Relaxed structures from a DFT study of one NH3 molecule in densified amorphous SiO2

They can include metastable forms, forms that only their symmetry keeps from distorting, and reference structures, such as a clean host or a free molecule. Many lattices were held, and may come from another functional. Learned potentials proposed many of the starting structures, and made any amorphous part.

A cell of the film with one added NH3 (3 H, 1 N, 80 O and 40 Si atoms), relaxed in r2SCAN+rVV10:
124
Lattice="11.391 0.0781 -0.3964 0.078 11.807 0.0343 -0.3978 0.0346 11.3801" pbc="T T T"
Si 10.907 3.973 -0.172
Si 7.062 1.086 -0.121
O 3.034 8.933 0.141
Si 4.23 0.877 0.212
O 11.159 2.408 0.238
Si 6.6 4.045 0.211
Si 2.389 5.01 0.199
O 7.706 5.243 0.198
O 7.385 2.623 0.304
Si 10.623 10.635 0.377
Si 4.469 9.595 0.548
O 0.827 10.297 0.703
O 4.136 11.155 0.731
O 9.838 9.396 1.034
O 2.985 3.817 1.097
O 2.364 6.357 1.08
O 7.202 11.806 1.125
O 10.138 0.155 1.175
O 10.401 4.684 1.191
O 5.597 4.159 1.474
Si 10.738 1.591 1.578
O 4.526 1.769 1.552
Si 4.28 3.319 1.919
O 5.071 8.928 1.896
O 8.696 7.412 2.246
O 9.679 2.495 2.404
Si 9.201 8.933 2.446
O 6.237 6.598 2.519
Si 9.759 4.113 2.579
Si 2.318 6.784 2.634
O 1.181 7.931 2.73
Si 7.117 11.322 2.663
O 0.68 1.282 2.832
O 8.311 4.796 2.767
O 7.979 9.939 2.84
Si 7.77 6.304 2.987
Si 5.243 7.792 3.025
O 3.745 7.251 3.231
O 5.602 11.132 3.224
O 3.003 0.252 3.252
O 7.698 0.724 3.48
O 3.979 3.58 3.481
O 2.016 5.475 3.528
O 0.915 10.496 3.473
O 10.388 8.912 3.567
Si 1.451 0.167 3.689
O 10.699 4.445 3.849
Si 0.613 8.953 3.856
Si 4.27 11.345 4.11
Si 2.925 4.426 4.378
O 5.903 8.274 4.451
O 7.857 6.536 4.586
O 3.575 9.967 4.654
O 1.776 3.45 4.953
Si 7.946 0.729 5.063
O 1.311 0.493 5.247
O 1.422 8.536 5.208
O 9.443 0.203 5.337
O 4.536 0.415 5.397
Si 0.272 3.825 5.427
O 3.76 5.169 5.534
Si 6.848 7.417 5.489
O 11.085 2.518 5.642
O 7.643 2.172 5.729
Si 2.723 9.259 5.843
O 7.056 11.428 5.797
O 10.095 7.094 6.303
O 5.945 6.417 6.361
O 7.777 8.359 6.444
Si 0.736 1.271 6.522
O 5.753 3.789 6.546
O 0.395 4.993 6.554
Si 4.941 5.186 6.634
O 3.8 8.295 6.616
O 10.085 9.734 6.554
Si 5.675 11.783 6.577
Si 9.978 11.325 6.761
Si 9.325 8.365 6.949
Si 6.718 2.594 7.005
O 2.117 10.264 6.972
Si 10.682 5.794 7.069
O 5.209 10.448 7.322
O -0.085 0.173 7.448
O 9.536 4.673 7.365
O 5.883 1.274 7.48
O 1.831 1.939 7.455
Si 4.596 9.033 7.832
O 8.921 11.666 7.945
O 4.316 5.343 8.109
O 7.657 3.077 8.232
Si 8.609 4.303 8.635
O 5.741 8.207 8.589
O 9.475 8.232 8.577
Si 2.402 10.534 8.551
O 2.926 0.186 8.731
O -0.163 6.23 8.912
O 3.489 9.402 8.944
O 3.338 3.034 8.98
O 7.744 5.624 9.038
Si 2.374 1.713 9.068
H 0.104 2.691 9.139
H 0.058 1.055 9.166
Si 3.965 4.44 9.398
O 7.365 10.077 9.427
Si 8.44 11.266 9.432
Si 10.492 7.361 9.526
N 0.552 1.87 9.555
O 1.188 10.248 9.584
O 9.517 3.907 9.927
Si 6.408 8.88 9.914
O 7.749 0.747 10.132
O 5.331 4.183 10.236
O 9.772 10.817 10.22
O 2.91 5.3 10.284
Si 7.937 6.319 10.505
H 0.406 1.881 10.569
O 9.544 6.616 10.628
O 5.17 1.024 10.662
O 7.189 7.718 10.684
O 0.236 8.102 10.699
O 2.59 1.478 10.776
O 5.281 9.469 10.882
Si 1.17 9.395 10.975
O 0.504 4.59 11.12

A cell of the film with one added NH3 (3 H, 1 N, 80 O and 40 Si atoms), relaxed in r2SCAN+rVV10:
124
Lattice="11.391 0.0781 -0.3964 0.078 11.807 0.0343 -0.3978 0.0346 11.3801" pbc="T T T"
Si 10.969 3.81 -0.203
Si 6.965 1.081 -0.123
O 3.02 8.888 0.112
Si 4.109 0.889 0.151
Si 6.593 4.079 0.156
Si 2.417 4.856 0.217
O 7.769 5.205 0.188
O 11.2 2.269 0.276
O 7.26 2.601 0.378
Si 10.649 10.661 0.382
Si 4.425 9.597 0.531
O 4.006 11.155 0.633
O 0.857 10.342 0.715
O 2.282 6.268 1.027
O 9.866 9.378 0.965
O 10.447 4.585 1.147
O 7.12 11.791 1.118
O 3.008 3.742 1.182
O 10.165 0.089 1.306
O 5.468 4.316 1.272
O 4.382 1.745 1.478
Si 10.748 1.55 1.656
O 5.002 8.986 1.917
Si 4.396 3.301 2.031
O 8.813 7.364 2.197
O 9.615 2.466 2.386
O 6.31 6.663 2.412
Si 9.261 8.905 2.383
Si 9.757 4.082 2.531
Si 2.289 6.8 2.552
Si 7.116 11.24 2.638
H 6.736 2.307 2.714
O 8.304 4.784 2.723
O 1.304 8.097 2.651
O 7.969 9.848 2.761
Si 7.817 6.319 2.92
Si 5.242 7.772 2.956
O 0.596 1.319 3.071
O 3.786 7.117 3.095
N 5.941 2.75 3.177
O 5.595 11.148 3.227
O 2.974 0.308 3.413
O 7.785 0.597 3.456
O 3.814 3.758 3.489
O 10.449 8.924 3.5
O 1.853 5.63 3.587
H 6.316 3.568 3.657
O 10.635 4.405 3.848
O 0.943 10.586 3.785
H 5.616 2.122 3.914
Si 0.68 8.988 3.87
Si 1.444 0.284 3.963
Si 4.269 11.318 4.146
Si 2.789 4.568 4.396
O 5.862 8.233 4.406
O 7.862 6.553 4.52
O 3.608 9.926 4.677
Si 7.988 0.694 5.046
O 1.716 3.524 5.007
O 1.482 8.422 5.181
O 9.487 0.249 5.39
O 4.597 0.39 5.417
Si 6.836 7.403 5.435
O 1.413 0.719 5.526
Si 0.204 3.868 5.46
O 7.589 2.156 5.638
O 3.679 5.264 5.553
O 11.027 2.6 5.774
Si 2.748 9.18 5.845
O 7.108 11.389 5.774
O 5.971 6.369 6.305
O 10.031 7.107 6.311
O 7.725 8.364 6.407
O 5.692 3.759 6.466
O 0.37 5.087 6.519
Si 4.909 5.191 6.589
O 3.847 8.263 6.642
O 10.029 9.738 6.557
Si 5.747 11.746 6.583
Si 0.604 1.367 6.78
Si 9.944 11.32 6.821
Si 6.709 2.602 6.954
Si 9.26 8.372 6.952
O 2.085 10.175 6.952
Si 10.672 5.835 7.083
O 5.307 10.397 7.307
O 9.574 4.678 7.379
O 5.938 1.252 7.465
O -0.132 0.14 7.559
Si 4.655 9.013 7.842
O 1.41 2.082 7.999
O 8.831 11.642 7.956
O 7.663 3.107 8.15
O 4.327 5.373 8.079
O 3.086 0.22 8.402
Si 2.46 10.566 8.484
Si 8.654 4.276 8.639
O 5.771 8.184 8.634
O 9.404 8.244 8.579
O 3.675 2.927 8.759
O -0.157 6.3 8.905
O 3.549 9.458 8.928
Si 2.662 1.694 8.953
O 7.817 5.618 9.047
Si 4.073 4.394 9.331
Si 10.478 7.417 9.513
O 7.375 10.07 9.526
Si 8.413 11.294 9.473
O 1.325 10.41 9.618
O 9.513 3.814 9.94
Si 6.424 8.856 9.97
O 7.668 0.771 10.139
O 5.483 4.189 10.093
O 9.775 10.921 10.244
O 2.952 5.067 10.276
Si 7.992 6.306 10.516
O 5.077 1.016 10.629
O 2.497 1.462 10.571
O 9.586 6.654 10.644
O 0.207 8.244 10.603
O 7.195 7.68 10.727
O 5.277 9.448 10.919
Si 1.192 9.474 10.952
O 0.547 4.442 11.077

A cell of the film with one added NH3 (3 H, 1 N, 80 O and 40 Si atoms), relaxed in r2SCAN+rVV10:
124
Lattice="11.391 0.0781 -0.3964 0.078 11.807 0.0343 -0.3978 0.0346 11.3801" pbc="T T T"
Si 10.931 3.826 -0.21
Si 6.943 1.04 -0.119
Si 2.318 4.972 0.077
O 3.039 8.876 0.073
Si 4.074 0.878 0.185
Si 6.588 4.016 0.248
O 11.234 2.302 0.267
O 7.296 2.562 0.315
O 7.753 5.149 0.254
Si 10.678 10.7 0.37
Si 4.427 9.606 0.522
O 0.877 10.316 0.696
O 3.973 11.152 0.675
O 2.229 6.33 0.945
O 9.831 9.437 0.916
O 2.952 3.85 1.029
O 10.469 4.609 1.15
O 7.053 11.765 1.129
O 10.231 0.12 1.318
O 4.302 1.763 1.524
O 5.563 4.098 1.501
Si 10.82 1.577 1.662
Si 4.193 3.33 1.903
O 5.028 8.958 1.874
O 8.787 7.41 2.166
Si 9.242 8.953 2.348
O 9.699 2.484 2.414
O 6.321 6.62 2.391
Si 2.292 6.804 2.496
Si 9.804 4.101 2.552
O 1.302 8.084 2.604
Si 7.064 11.268 2.674
O 8.372 4.814 2.751
O 7.977 9.904 2.777
Si 7.839 6.332 2.915
Si 5.259 7.746 2.91
O 0.706 1.359 3.033
O 3.804 7.076 3.007
O 5.573 11.075 3.308
O 7.702 0.687 3.432
O 10.452 8.945 3.433
O 3.019 0.251 3.48
O 3.875 3.629 3.454
O 1.931 5.548 3.475
O 0.904 10.617 3.687
O 10.715 4.434 3.848
Si 0.684 9.02 3.806
Si 1.473 0.267 3.95
Si 4.224 11.136 4.231
Si 2.858 4.524 4.342
O 5.872 8.221 4.348
O 7.891 6.6 4.509
O 3.478 9.749 4.618
Si 7.963 0.759 5.01
O 1.773 3.555 5.046
O 1.42 8.431 5.112
O 9.449 0.244 5.357
Si 6.835 7.429 5.406
O 1.373 0.693 5.514
Si 0.243 3.866 5.474
O 3.724 5.294 5.481
O 4.472 0.1 5.591
O 7.657 2.216 5.657
O 7.082 11.463 5.748
O 11.052 2.605 5.776
Si 2.74 8.972 5.958
O 6.009 6.376 6.294
O 10.015 7.099 6.319
O 5.695 3.778 6.4
O 7.707 8.397 6.389
Si 4.95 5.201 6.544
O 4.248 8.474 6.549
O 10.037 9.723 6.526
O 0.343 5.069 6.573
Si 5.772 11.754 6.652
Si 0.59 1.334 6.778
H 2.066 6.604 6.768
Si 9.898 11.309 6.786
Si 6.71 2.642 6.916
Si 9.239 8.381 6.936
O 2.15 10.174 6.934
Si 10.596 5.804 7.101
N 2.049 7.521 7.22
O 5.896 1.335 7.418
O 9.482 4.675 7.394
H 1.066 7.735 7.387
O -0.191 0.142 7.557
O 5.604 10.52 7.647
Si 4.859 9.108 7.886
O 8.779 11.556 7.939
O 1.421 2.027 7.998
O 4.346 5.35 8.041
H 2.515 7.418 8.123
O 7.568 3.147 8.187
O 3.131 0.201 8.457
Si 2.523 10.538 8.461
O 9.383 8.249 8.565
Si 8.576 4.292 8.677
O 5.874 8.18 8.713
O 3.648 2.939 8.804
O -0.232 6.272 8.924
O 3.613 9.418 8.88
Si 2.664 1.67 8.975
O 7.754 5.632 9.116
Si 4.035 4.421 9.326
Si 10.424 7.421 9.525
Si 8.443 11.264 9.49
O 1.366 10.357 9.578
O 7.548 9.96 9.717
O 9.449 3.813 9.959
O 7.6 0.709 10.109
O 2.841 5.173 10.133
Si 6.468 8.842 10.076
O 9.858 11.048 10.23
O 5.331 4.268 10.272
O 2.47 1.458 10.599
Si 7.94 6.289 10.6
O 0.203 8.226 10.567
O 5.034 1.04 10.672
O 9.531 6.684 10.671
O 7.1 7.621 10.891
Si 1.2 9.454 10.926
O 5.283 9.536 10.903
O 0.465 4.497 10.994

A cell of the film with one added NH3 (3 H, 1 N, 80 O and 40 Si atoms), relaxed in r2SCAN+rVV10:
124
Lattice="11.391 0.0781 -0.3964 0.078 11.807 0.0343 -0.3978 0.0346 11.3801" pbc="T T T"
Si 10.979 3.754 -0.24
Si 7.032 0.947 -0.13
Si 4.157 0.788 0.101
Si 2.412 4.896 0.057
O 3.002 8.81 0.08
O 11.24 2.222 0.243
O 7.743 5.079 0.253
O 7.416 2.43 0.404
Si 6.67 3.868 0.424
Si 10.637 10.574 0.384
Si 4.41 9.518 0.502
O 3.991 11.075 0.598
O 0.845 10.227 0.72
O 2.275 6.256 0.928
O 3.151 3.818 0.979
O 9.841 9.325 1.022
O 10.485 4.547 1.107
O 7.152 11.634 1.085
O 10.243 11.854 1.287
O 4.422 1.647 1.44
Si 10.76 1.498 1.615
O 5.729 3.927 1.75
Si 4.29 3.181 1.911
O 5.016 8.916 1.874
O 8.755 7.355 2.312
O 9.666 2.436 2.36
O 6.293 6.572 2.389
Si 9.812 4.047 2.508
Si 2.306 6.669 2.5
Si 9.245 8.883 2.461
O 8.384 4.76 2.736
O 1.249 7.896 2.695
Si 7.124 11.243 2.652
Si 5.241 7.705 2.919
O 8.008 9.876 2.868
O 0.603 1.237 3.026
Si 7.784 6.242 2.977
O 3.77 7.075 3.039
O 5.591 11.118 3.198
O 2.967 0.277 3.35
O 7.719 0.678 3.413
O 3.778 3.269 3.42
O 2.012 5.345 3.394
O 10.465 8.861 3.547
O 0.974 10.481 3.725
O 10.747 4.36 3.792
Si 1.447 0.195 3.91
Si 0.693 8.886 3.871
Si 4.269 11.313 4.1
Si 2.914 4.313 4.295
O 5.849 8.191 4.357
O 7.738 6.407 4.583
O 3.58 9.909 4.572
Si 7.95 0.742 5.003
O 1.783 3.476 5.095
O 1.535 8.364 5.186
O 9.433 0.204 5.34
O 3.935 5.059 5.257
O 4.512 0.313 5.431
Si 0.239 3.798 5.445
Si 6.745 7.348 5.448
O 1.391 0.627 5.475
O 7.627 2.184 5.653
O 11.04 2.53 5.732
O 7.061 11.43 5.718
Si 2.776 9.222 5.794
O 9.983 7.033 6.272
O 5.702 3.799 6.408
O 5.811 6.457 6.378
O 7.688 8.327 6.361
O 0.31 5.005 6.535
H 2.456 6.538 6.48
O 10.015 9.662 6.478
O 3.933 8.372 6.566
Si 5.723 11.772 6.563
Si 0.592 1.275 6.736
Si 4.812 5.204 6.663
Si 9.899 11.246 6.75
Si 6.67 2.638 6.91
Si 9.221 8.318 6.897
O 2.075 10.166 6.921
Si 10.575 5.756 7.066
N 2.917 6.031 7.234
O 5.879 1.292 7.411
O 9.474 4.616 7.362
O 5.379 10.448 7.393
O -0.176 0.069 7.506
H 2.287 5.254 7.451
Si 4.713 9.047 7.823
O 8.809 11.49 7.923
O 1.413 1.979 7.962
H 2.937 6.619 8.068
O 7.59 3.041 8.187
O 4.891 5.112 8.323
O 3.096 0.144 8.419
O 9.368 8.188 8.528
Si 2.448 10.502 8.468
O 5.776 8.149 8.609
Si 8.591 4.199 8.65
O 3.652 2.88 8.752
Si 2.663 1.624 8.935
O -0.237 6.215 8.889
O 3.531 9.377 8.878
O 7.755 5.519 9.105
Si 4.169 4.257 9.443
Si 10.41 7.358 9.49
Si 8.438 11.159 9.454
O 7.422 9.928 9.589
O 1.309 10.331 9.597
O 9.515 3.754 9.916
Si 6.41 8.755 9.982
O 7.706 0.646 10.105
O 2.914 5.097 10.091
O 9.805 10.797 10.227
O 5.138 0.917 10.617
O 2.535 1.405 10.562
O 5.24 3.926 10.577
Si 7.93 6.197 10.568
O 9.516 6.621 10.641
O 0.18 8.159 10.558
O 7.083 7.542 10.776
Si 1.166 9.388 10.928
O 5.241 9.389 10.869
O 0.557 4.384 11.011

A cell of the film with one added NH3 (3 H, 1 N, 80 O and 40 Si atoms), relaxed in r2SCAN+rVV10:
124
Lattice="11.391 0.0781 -0.3964 0.078 11.807 0.0343 -0.3978 0.0346 11.3801" pbc="T T T"
Si 6.88 1.069 -0.185
Si 10.978 3.889 -0.134
Si 2.325 5.131 0.08
O 2.978 8.948 0.111
Si 4.017 0.882 0.235
O 7.266 2.584 0.231
Si 6.583 4.053 0.262
O 7.755 5.176 0.252
O 11.308 2.375 0.368
Si 10.605 10.734 0.391
Si 4.397 9.61 0.566
O 0.814 10.404 0.715
O 3.997 11.165 0.753
O 3.048 3.993 0.948
O 2.168 6.462 0.976
O 9.818 9.464 1.005
O 7.049 11.798 1.067
O 10.477 4.683 1.203
O 10.162 0.189 1.297
O 4.26 1.815 1.532
O 5.626 4.086 1.572
Si 10.754 1.629 1.7
Si 4.197 3.391 1.885
O 4.984 9.007 1.943
O 8.727 7.451 2.259
O 9.612 2.554 2.391
O 6.247 6.672 2.43
Si 9.195 8.985 2.421
Si 2.223 6.901 2.532
Si 9.741 4.166 2.565
Si 7.056 11.329 2.613
O 8.3 4.858 2.74
O 1.228 8.171 2.713
O 7.917 9.945 2.784
Si 7.756 6.36 2.971
Si 5.201 7.795 2.988
O 3.72 7.177 3.063
O 0.548 1.381 3.172
O 5.54 11.221 3.215
O 7.738 0.712 3.379
O 3.777 3.651 3.411
O 1.845 5.612 3.441
O 2.921 0.382 3.474
O 10.385 8.999 3.543
O 10.609 4.492 3.89
Si 0.613 9.058 3.941
O 0.89 10.656 3.878
Si 1.404 0.347 4.052
Si 4.231 11.364 4.151
Si 2.799 4.609 4.293
O 5.8 8.243 4.439
O 7.774 6.555 4.569
O 3.554 9.963 4.648
Si 8.041 0.706 4.95
O 1.694 3.619 4.96
O 1.435 8.481 5.237
O 9.502 0.12 5.285
O 3.768 5.354 5.339
O 4.552 0.379 5.458
Si 0.191 3.933 5.471
Si 6.72 7.363 5.498
O 1.405 0.804 5.616
O 7.852 2.151 5.638
H 3.914 2.575 5.618
O 7.105 11.44 5.671
O 11.014 2.659 5.78
Si 2.72 9.254 5.858
O 5.819 6.374 6.348
O 9.958 7.061 6.334
O 6.162 3.936 6.387
O 7.647 8.345 6.439
N 3.847 3.079 6.505
Si 4.888 4.987 6.504
O 10.015 9.673 6.548
Si 5.795 11.795 6.545
O 0.387 5.117 6.567
H 2.859 3.163 6.721
O 3.833 8.376 6.662
Si 0.516 1.403 6.845
Si 9.89 11.258 6.771
Si 6.947 2.641 6.895
Si 9.187 8.339 6.954
O 2.077 10.278 6.957
Si 10.674 5.85 7.133
H 4.266 2.457 7.191
O 6.008 1.357 7.346
O 5.393 10.477 7.356
O 9.637 4.661 7.487
O -0.239 0.162 7.566
Si 4.663 9.107 7.852
O 8.753 11.539 7.901
O 4.334 5.219 8.023
O 1.256 2.121 8.125
O 7.806 2.994 8.213
O 2.991 0.337 8.47
Si 2.435 10.645 8.496
O 9.336 8.243 8.585
Si 8.687 4.239 8.714
O 5.709 8.203 8.654
O -0.156 6.377 8.93
O 3.568 9.593 8.935
Si 2.466 1.727 9.144
O 3.426 3.013 9.135
O 7.771 5.535 9.098
Si 3.964 4.522 9.405
Si 8.355 11.249 9.441
Si 10.42 7.459 9.532
O 7.395 9.977 9.585
O 1.282 10.431 9.605
O 7.5 0.704 10.023
O 9.503 3.809 10.045
Si 6.373 8.821 10.005
O 2.83 5.423 10.145
O 5.267 4.359 10.342
O 9.725 11.003 10.253
Si 7.939 6.267 10.546
O 9.525 6.672 10.648
O 0.128 8.305 10.635
O 4.943 1.066 10.669
O 2.311 1.358 10.732
O 7.085 7.605 10.755
O 5.241 9.462 10.944
O 0.489 4.575 11.04
Si 1.141 9.523 10.957

A cell of the film with one added NH3 (3 H, 1 N, 80 O and 40 Si atoms), relaxed in r2SCAN+rVV10:
124
Lattice="11.6422 0.1301 0.0149 0.13 11.452 -0.1312 0.0149 -0.1336 11.8548" pbc="T T T"
O 8.408 1.811 0.008
Si 2.76 4.294 -0.015
O 10.114 4.65 -0.036
Si 9.216 5.998 0.132
O 0.267 7.141 0.191
Si 2.805 1.472 0.29
Si 11.325 3.621 0.276
O 7.647 5.667 0.339
O 10.311 11.39 0.463
O 4.072 0.518 0.586
O 3.144 5.705 0.692
Si 5.692 11.438 0.747
O 3.21 2.964 0.818
Si 3.616 7.239 0.947
Si 6.716 4.494 0.987
O 1.524 0.918 1.094
O 5.229 7.376 1.084
Si 6.341 8.537 1.302
Si 7.855 1.882 1.525
O 9.694 6.776 1.48
O 5.644 10.007 1.542
O 6.463 1.067 1.677
Si 11.284 7.046 1.692
O 7.681 3.453 1.776
O 11.251 3.289 1.866
Si 10.116 11.48 2.058
O 5.709 4.86 2.217
O 0.317 5.605 2.324
O 2.984 7.816 2.327
O 2.326 10.341 2.406
Si 1.347 0.243 2.534
O 9.021 1.308 2.488
O 7.232 8.089 2.575
O 11.574 11.517 2.725
O 11.503 8.201 2.785
O 9.389 10.218 2.752
Si 11.405 4.402 3.049
Si 2.798 9.094 3.309
O 1.838 1.285 3.671
Si 5.875 4.372 3.77
O 9.996 4.618 3.802
O 5.763 2.765 4.037
O 0.962 3.8 4.005
Si 7.634 7.933 4.137
O 4.155 9.557 4.062
O 7.344 4.766 4.295
O 8.83 6.862 4.399
Si 0.166 8.233 4.364
O 1.686 8.783 4.446
Si 9.394 10.174 4.385
O 11.014 2.068 4.575
Si 0.954 2.299 4.579
O 4.69 5.083 4.595
Si 8.818 5.257 4.691
O 8.082 9.347 4.778
O 5.415 0.278 4.895
O 10.722 9.424 4.932
O 9.151 0.22 5.107
O 6.398 7.493 5.052
Si 5.449 1.847 5.328
O 0.09 6.879 5.268
Si 4.553 10.548 5.279
O 2.299 5.531 5.616
Si 10.221 1.262 5.715
Si 3.864 5.729 5.807
O 4.046 7.344 5.904
O 3.239 11.282 5.908
O 4.023 2.271 5.956
O 1.526 2.17 6.065
O 9.033 4.87 6.261
Si 5.479 7.993 6.276
Si 1.044 6.186 6.397
O 5.322 9.602 6.373
O 11.369 0.426 6.476
Si 2.836 1.36 6.555
O 6.455 2.068 6.561
O 9.502 2.303 6.697
H 9.508 6.989 6.864
O 0.376 4.925 7.139
O 4.415 5.171 7.245
Si 9.137 3.714 7.403
O 1.537 7.241 7.521
H 9.822 8.467 7.478
O 0.605 9.641 7.618
O 5.975 7.274 7.665
N 9.82 7.472 7.702
O 9.79 10.683 7.799
Si 11.391 11.113 7.75
O 2.72 1.301 8.149
Si 6.771 2.183 8.142
O 7.776 3.447 8.224
Si 5.071 6.116 8.402
H 9.088 7.342 8.4
O 7.422 0.748 8.522
Si 1.247 8.481 8.511
O 10.171 4.077 8.579
Si 0.082 4.382 8.631
Si 8.621 11.091 8.861
O 0.318 0.496 8.989
O 0.972 3.087 9.013
Si 1.53 1.576 9.215
O 5.562 2.553 9.183
O 2.631 9.044 9.17
O 3.943 6.845 9.295
O 5.858 5.157 9.432
O 7.795 9.777 9.377
O 0.292 5.545 9.736
O 0.214 8.141 9.72
Si 3.779 8.281 10.016
O 5.215 9.043 9.985
O 9.486 0.29 10.058
Si 5.241 3.831 10.153
O 3.639 4.044 10.437
Si 11.336 6.972 10.525
Si 6.66 9.561 10.523
O 2.301 1.379 10.621
O 9.705 6.794 10.72
O 6.431 11.031 11.175
O 11.001 2.117 11.322
Si 9.822 1.006 11.416
O 3.238 8.04 11.528
O 5.947 3.667 11.61
O 1.154 3.964 11.714
O 7.168 8.57 11.735

A cell of the film with one added NH3 (3 H, 1 N, 80 O and 40 Si atoms), relaxed in r2SCAN+rVV10:
124
Lattice="11.6422 0.1301 0.0149 0.13 11.452 -0.1312 0.0149 -0.1336 11.8548" pbc="T T T"
Si 2.789 4.256 0.021
O 10.154 4.627 -0.024
O 7.292 8.708 0.106
Si 9.272 5.966 0.178
O 0.321 7.161 0.232
Si 2.855 1.425 0.256
Si 11.355 3.594 0.322
O 7.692 5.663 0.325
O 10.199 11.352 0.379
O 4.107 0.446 0.468
Si 5.723 11.335 0.649
O 3.187 5.663 0.731
O 3.266 2.911 0.813
Si 6.722 4.516 0.981
Si 3.624 7.212 1.003
O 1.572 0.891 1.072
O 5.236 7.381 1.085
Si 6.339 8.548 1.401
Si 7.818 1.869 1.457
O 9.74 6.751 1.516
O 6.442 1.038 1.558
O 5.604 9.999 1.6
Si 11.326 7.049 1.735
O 7.648 3.437 1.755
O 11.232 3.302 1.91
Si 10.057 11.457 1.987
O 5.745 4.905 2.227
O 8.986 1.299 2.421
O 0.361 5.612 2.368
O 3.006 7.761 2.405
O 2.257 10.268 2.368
Si 1.322 0.199 2.489
O 11.53 11.519 2.612
O 7.149 8.058 2.711
O 11.508 8.216 2.815
O 9.34 10.227 2.75
Si 11.429 4.409 3.087
Si 2.782 9.082 3.322
O 1.804 1.205 3.666
Si 5.924 4.38 3.768
O 10.047 4.662 3.879
O 5.821 2.768 4.004
O 1.007 3.756 3.985
O 4.13 9.618 4.04
Si 7.64 7.947 4.238
O 7.382 4.794 4.314
Si 0.144 8.287 4.397
Si 9.362 10.224 4.386
O 11.002 2.067 4.546
O 8.86 6.899 4.452
O 1.678 8.797 4.479
Si 0.95 2.257 4.554
O 4.705 5.037 4.601
Si 8.849 5.299 4.75
O 8.073 9.384 4.829
O 5.443 0.299 4.937
O 10.715 9.509 4.912
O 9.115 0.273 5.104
O 6.46 7.47 5.207
Si 5.467 1.883 5.309
Si 4.535 10.589 5.268
O 11.659 7.095 5.361
O 2.209 5.581 5.464
Si 10.22 1.281 5.709
Si 3.776 5.73 5.701
O 3.985 7.344 5.71
O 4.014 2.312 5.874
O 3.23 11.325 5.898
O 1.516 2.175 6.049
Si 5.359 7.997 6.24
O 9.038 4.914 6.323
O 11.382 0.423 6.427
Si 1.041 6.227 6.375
O 5.241 9.6 6.363
Si 2.851 1.408 6.528
O 6.435 2.187 6.554
O 9.553 2.34 6.713
O 0.394 4.987 7.17
O 4.136 5.204 7.214
Si 9.164 3.735 7.438
O 1.592 7.258 7.502
O 0.642 9.637 7.599
O 5.675 7.272 7.666
Si 11.425 11.116 7.708
O 9.835 10.703 7.778
O 2.79 1.381 8.126
Si 6.787 2.203 8.133
O 7.811 3.451 8.27
O 7.434 0.756 8.414
Si 4.804 6.088 8.394
Si 1.283 8.491 8.508
O 10.204 4.119 8.608
Si 0.125 4.387 8.649
H 7.193 7.543 8.729
Si 8.667 11.161 8.824
O 0.393 0.494 8.925
O 1.001 3.089 9.005
Si 1.581 1.582 9.187
O 5.582 2.533 9.197
O 2.624 9.048 9.238
O 5.727 5.133 9.318
O 3.778 6.787 9.413
O 7.92 9.872 9.407
O 0.178 8.089 9.648
N 7.361 7.58 9.732
O 0.361 5.53 9.777
O 9.538 0.499 9.929
H 8.365 7.483 9.904
Si 5.208 3.814 10.133
H 6.918 6.757 10.148
Si 3.745 8.26 10.119
O 5.197 8.939 10.12
O 3.612 4.008 10.439
Si 6.809 9.268 10.5
O 2.322 1.375 10.599
Si 11.419 6.954 10.572
O 9.787 6.764 10.762
O 6.493 10.808 11.147
Si 9.806 1.038 11.376
O 11.043 2.089 11.382
O 5.939 3.754 11.581
O 3.162 8.017 11.617
O 8.415 1.734 11.803
O 1.182 3.941 11.774
